Relaxed point defects in Sc2GeO5 (C2/c)

Each is one defect in a periodic cell, named by the atoms that it adds and removes. Nearby atoms may have rearranged, and its site needn't be the most stable one. Unless it was free, the lattice is the bulk crystal's, which may come from another functional.

One O vacancy (Ge12O59Sc24, charge +2), loosely relaxed in r2SCAN:
95
Lattice="-5.2448 0 8.6776 -6.9793 9.7997 -0.0896 -6.9793 -9.7997 -0.0896" pbc="T T T"
Sc -7.68 -8.141 -0.083
Sc -7.652 -1.547 0.005
Sc -7.584 4.896 -0.013
O -10.139 -3.882 0.335
O -3.121 -0.57 0.435
O -10.051 2.638 0.447
O -7.716 0.603 0.839
O -7.769 -5.865 0.919
Ge -10.699 4.174 0.865
O -7.706 7.229 0.887
O -6.626 -3.047 1.049
O -13.524 0.299 0.968
O -6.605 3.434 1.037
Sc -9.779 -5.783 1.138
O -9.482 -1.274 1.061
O -2.507 2 1.051
Sc -2.697 -2.427 1.349
Sc -9.708 0.764 1.315
O -9.404 5.231 1.342
Ge -10.503 -2.637 1.512
O -12.191 -2.158 1.542
O -5.232 1.082 1.541
Ge -3.53 0.676 1.599
O -5.271 -5.399 1.684
O -11.336 -5.471 2.5
Ge -12.992 0.71 2.602
Ge -6.06 3.913 2.633
Ge -6.059 -2.621 2.662
O -4.354 -2.189 2.654
O -11.281 1.133 2.709
Sc -13.804 -2.446 2.849
Sc -6.847 0.771 2.922
Sc -6.916 -5.744 2.995
O -9.913 -3.137 3.099
O -7.099 -1.271 3.131
O -14.05 2.023 3.104
O -7.058 5.294 3.09
O -2.973 0.23 3.201
O -8.903 -6.002 3.324
O -8.831 0.631 3.317
O -8.838 7.195 3.361
O -13.446 -0.579 3.704
O -6.555 -3.833 3.835
O -6.452 2.656 3.776
Sc -8.881 5.145 4.142
Sc -8.907 -8.106 4.213
Sc -8.868 -1.735 4.208
Sc -10.313 -4.971 4.252
Sc -10.303 8.201 4.323
Sc -10.255 1.266 4.568
O -12.709 -2.691 4.681
O -12.694 3.861 4.707
O -5.753 0.563 4.783
O -9.27 3.113 5.067
O -10.346 -0.746 5.176
O -10.355 5.92 5.186
O -10.336 -7.161 5.275
O -12.111 -5.285 5.343
O -16.231 -0.167 5.334
O -12.18 1.192 5.435
O -9.319 -3.588 5.46
O -5.117 -2.006 5.481
Sc -12.391 -0.84 5.568
Sc -5.374 2.471 5.607
Sc -12.338 5.749 5.573
Ge -13.137 -3.939 5.824
Ge -6.171 -0.675 5.945
O -14.857 2.24 5.892
Ge -13.142 2.612 5.851
O -7.88 5.481 5.89
O -7.854 -1.205 5.981
Ge -8.704 2.693 6.726
O -13.965 -1.089 6.917
Ge -15.666 -0.656 6.926
O -7.005 2.259 6.889
O -13.954 5.405 6.942
Ge -8.647 -3.915 7.026
O -9.742 1.278 7.051
Sc -16.511 2.379 7.174
Sc -9.468 -0.794 7.308
Sc -9.512 5.778 7.266
O -12.607 -3.472 7.432
O -16.721 -1.987 7.39
O -5.622 -0.161 7.541
O -12.562 3.065 7.45
O -11.491 5.899 7.643
O -11.504 -7.07 7.678
O -11.446 -0.608 7.66
O -9.544 -5.293 7.842
O -9.145 3.834 7.98
O -16.105 0.583 8.091
O -9.068 -2.708 8.209
Sc -11.542 1.563 8.467
Sc -11.686 -4.902 8.572
Sc -11.52 8.226 8.581

One O vacancy (Ge12O59Sc24, charge +1, atomic moments summing to 0.7 μB), relaxed in r2SCAN:
95
Lattice="-5.2448 0 8.6776 -6.9793 9.7997 -0.0896 -6.9793 -9.7997 -0.0896" pbc="T T T"
Sc -7.682 -8.019 -0.07
Sc -7.665 -1.567 -0.009
Sc -6.255 8.489 0.029
O -10.147 -3.867 0.341
O -3.171 -0.555 0.402
O -10.009 2.724 0.491
O -7.693 0.523 0.809
O -7.704 -5.916 0.882
O -13.467 0.49 0.988
O -9.403 5.321 0.977
O -7.719 7.588 0.986
O -6.619 -3.041 1.059
O -9.489 -1.264 1.06
O -2.527 2.022 1.069
O -6.66 3.318 1.052
Sc -9.738 -5.753 1.173
Sc -2.709 -2.421 1.295
Sc -9.673 0.799 1.291
Ge -10.515 -2.62 1.516
O -12.191 -2.12 1.586
Ge -3.519 0.67 1.6
O -5.227 1.046 1.552
Ge -10.456 4.017 1.614
O -5.211 -5.413 1.686
O -11.357 -5.481 2.485
Ge -6.083 3.9 2.609
Ge -6.068 -2.6 2.67
O -4.361 -2.18 2.65
Ge -12.976 0.756 2.665
O -11.261 1.156 2.706
Sc -13.858 -2.456 2.837
Sc -6.826 0.784 2.93
Sc -6.891 -5.727 2.972
O -7.111 5.265 3.047
O -9.92 -3.167 3.081
O -7.127 -1.264 3.15
O -2.938 0.197 3.185
O -8.8 0.814 3.244
O -14.036 2.049 3.212
O -8.895 -5.961 3.264
O -8.877 7.113 3.368
O -13.469 -0.585 3.681
O -6.569 -3.825 3.833
O -6.437 2.661 3.786
Sc -8.929 -8.135 4.231
Sc -8.844 -1.856 4.249
Sc -8.867 5.111 4.236
Sc -10.314 -4.994 4.262
Sc -10.308 8.144 4.332
Sc -10.21 1.268 4.556
O -12.765 -2.701 4.698
O -12.651 3.853 4.693
O -5.714 0.57 4.778
O -10.324 -0.766 5.118
O -9.284 3.134 5.117
O -10.327 -7.125 5.223
O -10.35 5.962 5.23
O -12.137 -5.281 5.309
O -16.253 -0.207 5.337
O -12.178 1.153 5.324
O -9.275 -3.57 5.413
O -5.137 -2.007 5.502
Sc -12.386 -0.865 5.55
Sc -5.356 2.48 5.621
Sc -12.35 5.743 5.59
Ge -13.152 2.554 5.757
Ge -13.139 -3.95 5.866
O -14.867 2.204 5.888
O -7.841 -1.122 5.963
Ge -6.148 -0.644 5.962
O -7.884 5.465 5.979
Ge -8.718 2.708 6.769
O -14.001 5.287 6.822
O -13.997 -1.117 6.907
Ge -15.699 -0.658 6.947
O -7.013 2.306 6.896
Ge -8.682 -3.984 7.019
O -9.748 1.27 7.026
Sc -16.481 2.498 7.23
Sc -9.454 -0.81 7.268
Sc -9.589 5.776 7.321
O -12.554 -3.485 7.45
O -12.592 2.882 7.398
O -16.793 -1.963 7.452
O -5.615 -0.071 7.541
O -11.5 -7.083 7.613
O -9.711 -5.285 7.586
O -11.458 -0.624 7.606
O -11.566 5.673 7.619
O -9.171 3.83 8.033
O -9.042 -2.68 8.123
O -16.091 0.617 8.096
Sc -11.518 1.472 8.457
Sc -12.95 4.596 8.518
Sc -11.532 -4.905 8.578

One Sc vacancy (Ge12O60Sc23, charge -3), relaxed in r2SCAN:
95
Lattice="-5.2448 0 8.6776 -6.9793 9.7997 -0.0896 -6.9793 -9.7997 -0.0896" pbc="T T T"
Sc -7.697 -1.601 0.007
Sc -13.076 -1.083 -0.036
O -10.131 -3.821 0.396
O -3.196 -0.566 0.455
O -9.45 2.761 0.549
O -7.679 -6.009 0.839
O -7.675 0.449 0.937
O -9.302 5.405 0.857
O -13.659 0.613 0.986
O -6.542 3.278 1.025
O -7.642 7.748 0.964
O -6.692 -3.024 1.114
O -2.547 2.022 1.106
Sc -9.68 -5.721 1.195
O -9.414 -1.278 1.165
Sc -9.716 0.846 1.213
Ge -10.481 4.063 1.166
Sc -2.623 -2.386 1.286
O -5.239 -5.506 1.601
Ge -10.501 -2.584 1.584
O -12.161 -2.028 1.613
Ge -3.501 0.657 1.672
O -5.229 0.974 1.732
O -11.357 -5.491 2.433
O -11.432 1.379 2.394
Ge -13.098 0.871 2.628
Ge -6.078 3.904 2.604
Ge -6.117 -2.565 2.707
O -4.4 -2.176 2.65
Sc -13.849 -2.396 2.801
Sc -6.837 -5.707 2.921
Sc -6.973 0.779 2.989
O -10.039 3.892 2.96
O -7.062 5.319 2.975
O -8.788 -5.517 3.076
O -10.081 -3.088 3.211
O -2.835 0.073 3.191
O -8.966 1.018 3.243
O -7.219 -1.289 3.294
O -14.194 2.107 3.255
O -8.877 7.113 3.289
O -13.477 -0.498 3.656
O -6.562 2.698 3.777
O -6.486 -3.855 3.855
Sc -10.383 2.162 4.015
Sc -8.893 5.108 4.112
Sc -10.31 -5.067 4.211
Sc -10.347 8.042 4.343
Sc -8.941 -8.369 4.447
Sc -8.88 -2.038 4.458
O -10.41 -7.108 4.723
O -12.854 -2.597 4.712
O -5.705 0.56 4.737
O -12.578 3.745 4.695
O -11.923 1.177 5.12
O -12.198 -5.229 5.165
O -10.331 6.04 5.189
O -10.34 -1.121 5.373
O -16.389 -0.312 5.434
O -9.352 3.274 5.375
O -9.272 -3.814 5.525
O -5.19 -2.046 5.523
Sc -12.312 -0.803 5.564
Sc -5.318 2.512 5.56
Sc -12.302 5.668 5.604
Ge -13.096 2.389 5.723
Ge -13.15 -3.909 5.833
O -14.704 1.778 5.918
O -7.886 5.53 5.948
O -7.826 -1.085 6.041
Ge -6.133 -0.622 5.96
O -7.09 2.058 6.774
O -13.965 5.194 6.781
Ge -8.744 2.609 6.89
O -14.045 -1.084 6.95
Ge -8.646 -4.125 7.15
Ge -15.763 -0.655 7.051
Sc -9.494 -0.815 7.293
Sc -9.558 5.717 7.293
O -11.74 -6.829 7.387
O -12.5 -3.52 7.421
O -9.743 1.255 7.412
O -12.504 2.679 7.36
O -16.825 -2.061 7.452
O -5.492 -0.014 7.48
O -11.518 5.373 7.535
O -11.522 -0.589 7.655
O -9.489 -5.399 8.005
O -8.988 -2.68 8.09
O -8.958 3.867 8.084
Sc -11.512 -5.095 8.444
O -16.345 0.341 8.371
Sc -12.963 -7.927 8.492
Sc -13.013 4.342 8.47
Sc -11.489 1.408 8.596

One Sc vacancy (Ge12O60Sc23, charge -2, atomic moments summing to 0.8 μB), loosely relaxed in r2SCAN:
95
Lattice="-5.2448 0 8.6776 -6.9793 9.7997 -0.0896 -6.9793 -9.7997 -0.0896" pbc="T T T"
Sc -7.734 -7.983 -0.097
Sc -7.699 -1.567 -0.005
Sc -13.075 -1.11 -0.041
O -10.136 -3.827 0.391
O -3.19 -0.594 0.45
O -9.473 2.766 0.539
O -7.691 -6.004 0.722
O -9.342 5.393 0.839
O -7.669 0.46 0.907
O -13.639 0.592 1.004
O -6.553 3.266 1.017
O -7.646 7.735 0.952
O -6.696 -3.033 1.116
O -9.415 -1.275 1.15
O -2.528 1.994 1.095
Sc -9.704 -5.727 1.17
Sc -9.716 0.847 1.195
Ge -10.493 4.049 1.206
Sc -2.629 -2.407 1.287
Ge -10.493 -2.585 1.578
O -12.154 -2.024 1.615
O -5.245 -5.448 1.659
Ge -3.498 0.631 1.664
O -5.217 0.975 1.713
O -11.354 -5.52 2.428
O -11.424 1.409 2.385
Ge -13.073 0.865 2.65
Ge -6.083 3.908 2.582
Ge -6.121 -2.568 2.717
O -4.405 -2.187 2.657
Sc -13.849 -2.399 2.795
Sc -6.82 -5.703 2.994
O -8.783 -5.563 3.04
Sc -6.978 0.771 2.953
O -10.035 3.881 2.98
O -7.069 5.315 2.963
O -10.058 -3.11 3.196
O -2.842 0.076 3.195
O -8.959 1.007 3.219
O -14.188 2.101 3.242
O -7.227 -1.287 3.267
O -8.879 7.102 3.286
O -13.473 -0.503 3.663
O -6.56 2.692 3.751
O -6.531 -3.829 3.887
Sc -10.353 2.137 4.023
Sc -8.888 5.105 4.128
Sc -10.302 -5.074 4.195
Sc -10.336 8.032 4.347
Sc -8.931 -8.375 4.448
Sc -8.86 -2.071 4.459
O -12.861 -2.6 4.699
O -5.75 0.564 4.739
O -12.602 3.758 4.709
O -10.41 -7.11 4.789
O -12.204 -5.229 5.144
O -11.917 1.179 5.107
O -10.337 6.025 5.201
O -10.327 -1.144 5.362
O -16.386 -0.313 5.428
O -9.293 3.252 5.364
O -9.275 -3.847 5.52
O -5.171 -2.034 5.543
Sc -5.353 2.508 5.468
Sc -12.3 -0.813 5.556
Sc -12.316 5.68 5.633
Ge -13.091 2.382 5.728
Ge -13.15 -3.907 5.824
O -14.697 1.766 5.915
Ge -6.128 -0.623 5.972
O -7.882 5.519 5.97
O -7.811 -1.112 6.053
O -6.997 2.211 6.845
O -13.996 5.161 6.79
O -14.04 -1.069 6.948
Ge -8.712 2.628 6.901
Ge -15.759 -0.645 7.047
Ge -8.678 -4.163 7.156
Sc -9.49 -0.842 7.282
Sc -9.574 5.725 7.3
O -11.714 -6.721 7.393
O -12.488 -3.467 7.397
O -16.819 -2.055 7.449
O -9.674 1.238 7.389
O -12.486 2.684 7.354
O -5.492 0.027 7.485
O -11.509 -0.574 7.642
O -11.544 5.4 7.552
O -9.569 -5.428 8.004
O -9.052 -2.722 8.096
O -9.024 3.855 8.101
O -16.356 0.356 8.357
Sc -13.029 4.335 8.474
Sc -11.501 -4.887 8.567
Sc -11.46 1.41 8.574

One Ge vacancy (Ge11O60Sc24, charge -4), loosely relaxed in r2SCAN:
95
Lattice="-5.2448 0 8.6776 -6.9793 9.7997 -0.0896 -6.9793 -9.7997 -0.0896" pbc="T T T"
Sc -7.788 -1.397 -0.084
O -9.51 2.713 0.045
Sc -6.113 -4.372 0.106
Sc -6.322 8.509 0.119
O -9.397 5.693 0.188
O -10.133 -3.823 0.395
O -3.237 -0.766 0.449
O -7.462 -5.918 0.666
O -7.614 0.487 0.874
O -9.58 -1.154 1.021
O -13.539 0.495 1.009
O -6.647 3.253 1.021
Sc -9.583 -5.728 1.132
O -6.897 -2.656 1.141
O -2.423 1.97 1.063
O -7.761 7.698 1.146
Sc -9.608 1.026 1.161
Sc -2.761 -2.53 1.419
Ge -3.431 0.594 1.544
Ge -10.495 -2.555 1.565
O -12.207 -2.145 1.634
O -5.144 0.991 1.652
O -5.507 -4.46 2.034
O -11.356 1.366 2.319
O -11.31 -5.525 2.419
Ge -6.042 3.869 2.556
Ge -6.134 -2.722 2.747
Ge -12.982 0.816 2.659
O -4.471 -2.09 2.789
Sc -13.879 -2.479 2.883
O -8.78 -5.57 3.01
Sc -6.805 -5.624 3.001
Sc -6.895 0.723 2.966
O -9.882 3.924 2.98
O -7.044 5.244 3.033
O -2.817 0.067 3.113
O -8.833 1.174 3.116
O -9.99 -3.09 3.162
O -14.104 2.099 3.167
O -7.163 -1.28 3.376
O -8.931 7.028 3.365
O -13.489 -0.543 3.658
O -6.335 2.622 3.749
Sc -10.299 2.299 3.892
O -6.855 -3.705 4.094
Sc -8.869 -8.404 4.242
Sc -10.272 -5.032 4.232
Sc -8.913 5.033 4.187
Sc -10.388 7.97 4.411
Sc -8.706 -2.22 4.486
O -12.506 3.797 4.623
O -12.823 -2.683 4.732
O -10.215 -7.091 4.846
O -5.814 0.538 4.898
O -11.992 1.183 4.938
O -10.27 -1.153 5.299
O -10.395 5.966 5.3
O -12.109 -5.266 5.375
O -16.401 -0.281 5.372
O -9.263 3.178 5.422
Sc -12.231 -0.833 5.48
O -9.256 -3.865 5.602
Ge -13.032 2.44 5.648
Sc -5.221 2.452 5.58
O -5.159 -2.069 5.662
Sc -12.426 5.661 5.723
O -14.725 1.948 5.834
Ge -13.152 -3.941 5.923
Ge -6.201 -0.71 6.061
O -7.893 5.512 6.063
O -7.825 -1.367 6.203
O -14.156 4.779 6.608
O -14.068 -1.031 6.807
O -6.902 2.385 6.92
Ge -15.782 -0.703 6.98
Ge -8.648 2.608 6.959
O -12.355 2.695 7.242
O -11.265 -7.626 7.282
Ge -8.685 -4.172 7.341
Sc -9.581 -0.944 7.263
Sc -16.209 2.493 7.284
Sc -9.681 5.691 7.348
O -12.595 -3.329 7.47
O -16.863 -2.015 7.502
O -11.572 -0.448 7.506
O -9.545 1.171 7.464
O -11.685 5.478 7.626
O -5.755 -0.165 7.663
O -9.886 -5.434 7.759
O -9.697 -2.837 8.094
O -16.147 0.584 8.116
O -9.108 3.819 8.15
Sc -12.74 -7.926 8.537
Sc -11.393 1.452 8.538
Sc -13.287 4.196 8.483

One Ge vacancy (Ge11O60Sc24, charge -3, atomic moments summing to 0.8 μB), loosely relaxed in r2SCAN:
95
Lattice="-5.2448 0 8.6776 -6.9793 9.7997 -0.0896 -6.9793 -9.7997 -0.0896" pbc="T T T"
Sc -7.798 -1.401 -0.071
Sc -6.109 -4.371 0.113
O -9.503 2.772 0.087
Sc -6.352 8.461 0.098
O -9.384 5.674 0.196
O -10.128 -3.813 0.394
O -3.232 -0.744 0.44
O -7.45 -5.922 0.696
O -7.636 0.499 0.881
O -9.598 -1.148 1.039
O -13.522 0.47 0.978
O -6.624 3.269 1.013
Sc -9.582 -5.721 1.141
O -6.922 -2.679 1.149
O -2.436 1.979 1.066
O -7.788 7.687 1.149
Sc -9.619 1.001 1.195
Sc -2.798 -2.527 1.389
Ge -3.441 0.6 1.548
Ge -10.508 -2.559 1.575
O -12.227 -2.172 1.624
O -5.157 0.985 1.648
O -5.478 -4.455 2.038
O -11.305 -5.518 2.432
O -11.348 1.297 2.358
Ge -12.998 0.779 2.631
Ge -6.035 3.869 2.559
Ge -6.135 -2.722 2.744
O -4.48 -2.064 2.775
Sc -13.896 -2.487 2.88
O -9.938 3.86 2.922
O -8.781 -5.611 3.032
Sc -6.802 -5.635 2.973
Sc -6.876 0.716 2.973
O -7.082 5.221 3.026
O -2.826 0.082 3.121
O -8.831 1.194 3.146
O -9.989 -3.101 3.165
O -14.079 2.087 3.156
O -7.168 -1.281 3.375
O -8.952 7.007 3.359
O -13.499 -0.55 3.665
O -6.325 2.615 3.743
Sc -10.328 2.198 3.958
O -6.847 -3.716 4.088
Sc -8.86 -8.378 4.233
Sc -10.266 -5.03 4.248
Sc -8.914 5.035 4.196
Sc -10.383 8.003 4.39
Sc -8.713 -2.219 4.491
O -12.466 3.783 4.608
O -12.818 -2.692 4.718
O -10.193 -7.083 4.929
O -5.821 0.538 4.897
O -11.978 1.177 5.001
O -10.268 -1.14 5.298
O -10.394 5.943 5.274
O -12.114 -5.275 5.369
O -16.387 -0.258 5.366
O -9.263 3.184 5.396
Sc -12.234 -0.848 5.493
O -9.256 -3.862 5.617
O -5.143 -2.062 5.643
Sc -5.235 2.45 5.58
Ge -13.033 2.455 5.654
Sc -12.427 5.674 5.688
O -14.721 1.967 5.828
Ge -13.146 -3.943 5.915
O -7.896 5.521 6.029
Ge -6.203 -0.718 6.055
O -7.821 -1.386 6.205
O -14.13 4.8 6.601
O -14.061 -1.043 6.809
O -6.911 2.389 6.92
Ge -15.768 -0.681 6.972
Ge -8.654 2.622 6.951
Sc -16.279 2.507 7.203
O -11.285 -7.632 7.293
Ge -8.668 -4.168 7.346
Sc -9.578 -0.939 7.264
O -12.392 2.71 7.266
Sc -9.657 5.718 7.346
O -9.566 1.189 7.438
O -12.593 -3.341 7.467
O -16.852 -1.987 7.496
O -11.57 -0.462 7.529
O -11.668 5.531 7.622
O -5.763 -0.174 7.658
O -9.87 -5.433 7.77
O -9.667 -2.834 8.124
O -16.066 0.642 8.094
O -9.1 3.843 8.134
Sc -12.763 -7.944 8.541
Sc -11.403 1.449 8.538
Sc -13.192 4.289 8.461

One interstitial O atom (Ge12O61Sc24, charge -2), loosely relaxed in r2SCAN:
97
Lattice="-5.2448 0 8.6776 -6.9793 9.7997 -0.0896 -6.9793 -9.7997 -0.0896" pbc="T T T"
Sc -7.743 -7.949 -0.098
Sc -6.412 1.437 0.028
Sc -13.114 -1.16 0.1
O -10.06 2.715 0.263
O -9.945 -3.704 0.402
O -3.232 -0.556 0.46
O -7.632 -6.001 0.832
O -9.369 -1.231 0.837
O -9.321 5.316 0.844
O -13.676 0.64 0.98
O -6.544 3.447 1.016
O -7.75 7.786 0.987
O -6.689 -3.205 1.088
Sc -9.65 -5.627 1.213
Sc -9.968 0.747 1.191
O -7.934 0.993 1.216
O -2.568 2.054 1.167
O -12.4 -2.929 1.301
Sc -2.697 -2.422 1.265
Ge -10.689 -2.361 1.432
Ge -10.396 4.002 1.405
O -5.121 -5.365 1.561
Ge -3.585 0.687 1.638
O -11.597 -0.628 1.675
O -5.307 1.016 1.752
O -11.294 -5.518 2.501
O -11.419 1.746 2.484
O -4.407 -2.213 2.58
Ge -12.885 0.727 2.553
Ge -6.032 3.926 2.617
Ge -6.118 -2.625 2.654
Sc -13.853 -2.519 2.743
Sc -6.801 -5.782 2.908
Sc -7.042 0.791 3.047
O -9.764 3.682 3.023
O -10.108 -2.778 3.076
O -7.179 -1.301 3.149
O -8.782 -5.514 3.171
O -2.95 0.073 3.161
O -14.044 2.012 3.237
O -7.046 5.254 3.177
O -8.898 7.024 3.24
O -13.508 -0.552 3.635
O -9.075 0.577 3.646
O -6.357 -3.937 3.789
O -6.492 2.688 3.784
Sc -10.27 -4.588 4.078
Sc -10.349 2.014 4.202
Sc -8.853 5.078 4.225
Sc -8.812 -8.5 4.262
Sc -9.008 -1.497 4.314
Sc -10.349 8.017 4.262
O -12.729 -2.723 4.613
O -12.494 3.759 4.703
O -5.793 0.567 4.808
O -10.267 -7.51 5.197
O -11.977 -5.297 5.212
O -11.997 1.148 5.214
O -10.266 6.092 5.229
O -9.09 -3.453 5.29
O -16.16 -0.469 5.266
O -5.201 -2.02 5.474
Sc -12.443 -0.864 5.452
O -9.351 3.264 5.467
Sc -12.261 5.714 5.545
O -10.504 -1.084 5.553
Sc -5.296 2.439 5.568
Ge -13.069 -4.015 5.747
Ge -13.077 2.458 5.732
O -14.77 2.028 5.863
Ge -6.175 -0.649 6.018
O -7.807 5.476 6.005
O -7.902 -0.984 6.065
O -13.982 -1.231 6.809
O -13.941 5.348 6.757
Ge -8.628 -3.914 6.914
Ge -15.676 -0.769 6.927
O -7.036 2.243 6.875
Ge -8.751 2.633 7.003
Sc -16.462 2.49 7.075
O -12.436 -3.583 7.34
O -9.663 -5.269 7.358
Sc -9.624 -0.786 7.384
O -12.621 2.754 7.409
Sc -9.492 5.754 7.391
O -11.496 -7.029 7.536
O -5.503 -0.072 7.536
O -9.798 1.3 7.484
O -11.464 5.44 7.46
O -16.775 -1.996 7.558
O -16.141 0.602 7.916
O -11.613 -0.582 8.013
O -9.077 -2.702 8.095
O -8.989 3.911 8.177
Sc -12.906 4.538 8.416
Sc -11.439 -5.008 8.492
Sc -12.993 -1.94 8.562

One interstitial O atom (Ge12O61Sc24, charge -1, atomic moments summing to 0.9 μB), loosely relaxed in r2SCAN:
97
Lattice="-5.2448 0 8.6776 -6.9793 9.7997 -0.0896 -6.9793 -9.7997 -0.0896" pbc="T T T"
Sc -7.743 -7.946 -0.096
Sc -13.153 -1.166 0.048
Sc -6.367 1.467 -0.008
O -10.048 2.699 0.283
O -9.912 -3.73 0.359
O -3.205 -0.559 0.45
O -7.646 -5.998 0.824
O -9.354 -1.211 0.853
O -9.329 5.316 0.865
O -13.698 0.61 0.999
O -6.517 3.451 1.006
O -7.719 7.738 0.999
O -6.675 -3.192 1.08
Sc -9.658 -5.657 1.205
Sc -9.872 0.766 1.219
O -7.891 1.001 1.17
O -2.572 2.05 1.16
Sc -2.695 -2.42 1.263
O -12.337 -2.901 1.371
Ge -10.569 -2.424 1.416
Ge -10.41 4.004 1.396
O -5.142 -5.403 1.563
Ge -3.566 0.672 1.639
O -11.752 -0.866 1.701
O -5.29 0.997 1.728
O -11.306 -5.452 2.48
O -11.436 1.55 2.478
Ge -6.105 -2.61 2.646
O -4.391 -2.217 2.576
Ge -13.019 0.764 2.611
Ge -6.033 3.943 2.614
Sc -13.891 -2.46 2.805
Sc -6.825 -5.733 2.913
Sc -7.002 0.806 3.02
O -9.813 3.636 3.019
O -10.039 -2.799 3.067
O -7.155 -1.276 3.133
O -7.055 5.285 3.129
O -8.8 -5.496 3.154
O -2.937 0.064 3.168
O -14.107 2.067 3.248
O -8.894 7.037 3.263
O -9.068 0.573 3.538
O -13.615 -0.499 3.712
O -6.367 -3.904 3.795
O -6.487 2.706 3.777
Sc -10.266 -4.592 4.09
Sc -10.351 1.962 4.197
Sc -8.858 5.052 4.196
Sc -8.829 -8.522 4.312
Sc -8.976 -1.497 4.299
Sc -10.356 8.017 4.272
O -12.71 -2.687 4.616
O -12.541 3.776 4.696
O -5.769 0.584 4.791
O -10.259 -7.486 5.215
O -11.98 -5.283 5.209
O -12.019 1.172 5.213
O -10.275 6.055 5.22
O -9.108 -3.443 5.313
O -16.225 -0.461 5.322
O -9.336 3.229 5.435
O -5.195 -2.013 5.481
O -10.474 -1.018 5.503
Sc -12.425 -0.832 5.509
Sc -5.29 2.457 5.573
Sc -12.276 5.721 5.553
Ge -13.064 -3.992 5.737
Ge -13.095 2.48 5.746
O -14.766 1.977 5.915
O -7.889 -0.956 6.04
Ge -6.162 -0.628 5.997
O -7.8 5.475 5.962
O -14.007 -1.246 6.82
O -13.947 5.327 6.763
Ge -8.631 -3.927 6.926
O -7.022 2.247 6.875
Ge -15.693 -0.772 6.967
Ge -8.737 2.631 6.985
Sc -16.465 2.47 7.113
O -12.432 -3.567 7.332
Sc -9.487 5.745 7.332
O -9.653 -5.283 7.396
Sc -9.595 -0.784 7.356
O -12.594 2.794 7.404
O -11.494 -7.033 7.547
O -5.509 -0.055 7.525
O -9.778 1.295 7.471
O -11.471 5.51 7.5
O -16.773 -2.025 7.587
O -11.62 -0.57 7.918
O -16.178 0.569 7.997
O -9.061 -2.696 8.095
O -9.004 3.911 8.151
Sc -12.901 4.56 8.432
Sc -11.452 -5.013 8.488
Sc -12.964 -1.922 8.544

One interstitial O atom (Ge12O61Sc24, charge -3, atomic moments summing to 0.8 μB), loosely relaxed in r2SCAN:
97
Lattice="-5.2448 0 8.6776 -6.9793 9.7997 -0.0896 -6.9793 -9.7997 -0.0896" pbc="T T T"
Sc -7.707 -7.974 -0.075
Sc -6.361 1.455 0.055
O -9.854 2.81 0.099
Sc -13.141 -1.147 0.175
O -10.025 -3.727 0.422
O -3.26 -0.597 0.482
O -9.348 -1.234 0.729
O -7.647 -6.01 0.786
O -9.406 5.277 0.862
O -6.584 3.462 1.044
O -7.805 7.785 1.017
O -6.739 -3.229 1.114
O -13.643 0.651 1.057
Sc -9.909 0.779 1.085
Sc -9.67 -5.643 1.194
O -7.898 1.006 1.236
O -2.554 2.024 1.18
Sc -2.744 -2.49 1.283
O -12.432 -2.855 1.378
Ge -10.694 -2.317 1.404
Ge -10.443 3.853 1.423
O -5.131 -5.34 1.518
O -11.51 -0.586 1.652
Ge -3.568 0.658 1.658
O -5.282 1.033 1.791
O -11.23 2.016 2.186
O -11.315 -5.505 2.49
O -4.451 -2.21 2.593
Ge -12.783 0.765 2.641
Ge -6.054 3.94 2.639
Ge -6.158 -2.632 2.672
Sc -13.927 -2.489 2.776
Sc -6.831 -5.743 2.865
O -9.693 3.747 3.034
O -8.798 -5.376 3.093
O -10.095 -2.697 3.052
Sc -7.027 0.798 3.068
O -7.197 -1.292 3.17
O -2.95 0.025 3.181
O -14.056 2.096 3.233
O -7.047 5.264 3.241
O -8.965 6.981 3.264
O -13.78 -0.542 3.667
O -9.071 0.602 3.661
O -6.358 -3.942 3.815
O -6.463 2.681 3.805
Sc -10.295 -4.499 4.023
Sc -10.361 2.058 4.099
Sc -15.663 1.141 4.168
Sc -9.041 -1.441 4.328
Sc -8.863 5.098 4.265
Sc -10.396 7.998 4.286
O -12.681 -2.732 4.584
O -12.442 3.759 4.699
O -5.767 0.55 4.834
O -10.193 -7.588 5.162
O -11.957 -5.3 5.211
O -11.932 1.158 5.221
O -9.09 -3.421 5.265
Sc -12.491 -0.837 5.35
O -16.197 -0.553 5.315
O -10.291 6.081 5.306
O -9.34 3.223 5.448
O -5.239 -2.036 5.513
O -10.546 -1.097 5.579
Sc -5.221 2.425 5.566
Sc -12.288 5.696 5.596
Ge -13.06 -4.014 5.73
Ge -13.024 2.454 5.727
O -14.694 1.941 5.862
O -7.801 5.511 6.033
O -7.919 -0.947 6.08
Ge -6.186 -0.645 6.053
O -13.998 5.281 6.735
O -13.951 -1.226 6.773
Ge -8.666 -3.924 6.886
O -7.005 2.235 6.882
Ge -15.661 -0.813 6.967
Sc -16.407 2.487 7.003
Ge -8.727 2.608 6.983
O -9.716 -5.28 7.268
O -12.414 -3.585 7.323
Sc -9.636 -0.791 7.396
O -12.559 2.729 7.401
Sc -9.573 5.735 7.426
O -11.454 -7.081 7.525
O -9.765 1.288 7.519
O -11.549 5.425 7.53
O -16.786 -2.003 7.626
O -5.521 -0.091 7.582
O -16.119 0.617 7.879
O -9.108 -2.724 8.08
O -11.578 -0.567 8.101
O -9 3.888 8.151
Sc -13.052 4.449 8.442
Sc -11.436 -5.033 8.462
Sc -12.945 -1.941 8.531
